Relaxed surfaces of NiB (Cmcm)

Miller indices refer to the conventional cell with roughly a = 2.9 Å, b = 7.3 Å, c = 3.0 Å. A slab's termination, or an adsorbate's site, needn't be the most stable one. Unless it was free, the lattice is the bulk crystal's, which may come from another functional.

A (111) slab with OH added as an adsorbate (30 B, 1 H, 30 Ni and 1 O atoms), relaxed in RPBE with the first 30 atoms held:
62
Lattice="-5.1005 4.0762 0 -6.8789 -4.0762 0 0 0 22.8496" pbc="T T F"
B -10.957 -0.243 5.825
B -6.964 -0.243 5.825
B -2.971 -0.243 5.825
Ni -5.913 -2.207 5.979
Ni -7.02 1.869 5.979
Ni -3.027 1.869 5.979
B -7.923 -1.638 6.291
B -3.93 -1.638 6.291
Ni -9.013 0.228 6.297
Ni -5.019 0.228 6.297
Ni -1.026 0.228 6.297
B -5.037 2.438 6.291
B -7.013 -2.47 7.698
B -8.121 1.606 7.698
B -4.128 1.606 7.698
Ni -10.984 -0.288 7.969
Ni -6.991 -0.288 7.969
Ni -2.998 -0.288 7.969
Ni -8.991 -1.924 8.363
Ni -4.998 -1.924 8.363
Ni -6.105 2.153 8.363
B -9.009 0.255 8.511
B -5.016 0.255 8.511
B -1.023 0.255 8.511
B -8.088 -0.591 9.807
B -4.095 -0.591 9.807
B -5.202 3.485 9.807
Ni -6.978 -2.488 9.941
Ni -8.086 1.588 9.941
Ni -4.092 1.588 9.941
Ni -10.106 -0.061 10.409
Ni -6.108 -0.058 10.409
Ni -2.112 -0.059 10.404
B -8.988 -1.954 10.538
B -4.998 -1.959 10.534
B -6.116 2.119 10.55
B -8.067 -2.811 11.832
B -9.165 1.275 11.837
B -5.171 1.271 11.837
Ni -8.089 -0.616 11.979
Ni -4.086 -0.635 11.981
Ni -5.206 3.434 11.995
Ni -6.095 -2.272 12.362
Ni -7.176 1.794 12.416
Ni -3.191 1.815 12.365
B -10.065 -0.073 12.641
B -6.064 -0.073 12.642
B -2.07 -0.093 12.649
Ni -8.067 -2.771 14.038
B -9.147 -0.896 14.04
Ni -9.183 1.334 14.009
Ni -5.163 1.322 14.017
B -6.29 3.146 14.029
B -5.139 -0.891 14.064
Ni -7.155 -0.385 14.316
Ni -11.156 -0.334 14.362
Ni -3.181 -0.293 14.353
B -6.114 -2.289 14.506
B -3.236 1.795 14.519
B -7.214 1.901 14.971
O -7.171 1.728 16.356
H -8 1.381 16.726

A (111) slab (30 B and 30 Ni atoms), relaxed in RPBE with the first 30 atoms held:
60
Lattice="-5.1005 4.0762 0 -6.8789 -4.0762 0 0 0 22.8496" pbc="T T F"
B -10.957 -0.243 5.825
B -6.964 -0.243 5.825
B -2.971 -0.243 5.825
Ni -5.913 -2.207 5.979
Ni -7.02 1.869 5.979
Ni -3.027 1.869 5.979
B -7.923 -1.638 6.291
B -3.93 -1.638 6.291
Ni -9.013 0.228 6.297
Ni -5.019 0.228 6.297
Ni -1.026 0.228 6.297
B -5.037 2.438 6.291
B -7.013 -2.47 7.698
B -8.121 1.606 7.698
B -4.128 1.606 7.698
Ni -10.984 -0.288 7.969
Ni -6.991 -0.288 7.969
Ni -2.998 -0.288 7.969
Ni -8.991 -1.924 8.363
Ni -4.998 -1.924 8.363
Ni -6.105 2.153 8.363
B -9.009 0.255 8.511
B -5.016 0.255 8.511
B -1.023 0.255 8.511
B -8.088 -0.591 9.807
B -4.095 -0.591 9.807
B -5.202 3.485 9.807
Ni -6.978 -2.488 9.941
Ni -8.086 1.588 9.941
Ni -4.092 1.588 9.941
Ni -10.102 -0.058 10.409
Ni -6.108 -0.059 10.409
Ni -2.115 -0.06 10.41
B -8.991 -1.955 10.543
B -4.997 -1.955 10.543
B -6.105 2.121 10.544
B -8.071 -2.803 11.839
B -9.175 1.274 11.84
B -5.183 1.274 11.839
Ni -8.087 -0.622 11.99
Ni -4.094 -0.623 11.991
Ni -5.201 3.455 11.99
Ni -6.094 -2.259 12.381
Ni -7.201 1.816 12.386
Ni -3.208 1.818 12.382
B -10.064 -0.074 12.658
B -6.073 -0.076 12.653
B -2.078 -0.078 12.657
Ni -8.065 -2.77 14.056
B -9.153 -0.903 14.067
B -5.16 -0.906 14.06
Ni -9.172 1.303 14.062
Ni -5.178 1.305 14.055
B -6.269 3.173 14.07
Ni -11.166 -0.334 14.376
Ni -7.169 -0.337 14.375
Ni -3.181 -0.335 14.376
B -6.12 -2.301 14.529
B -7.226 1.774 14.53
B -3.232 1.775 14.53
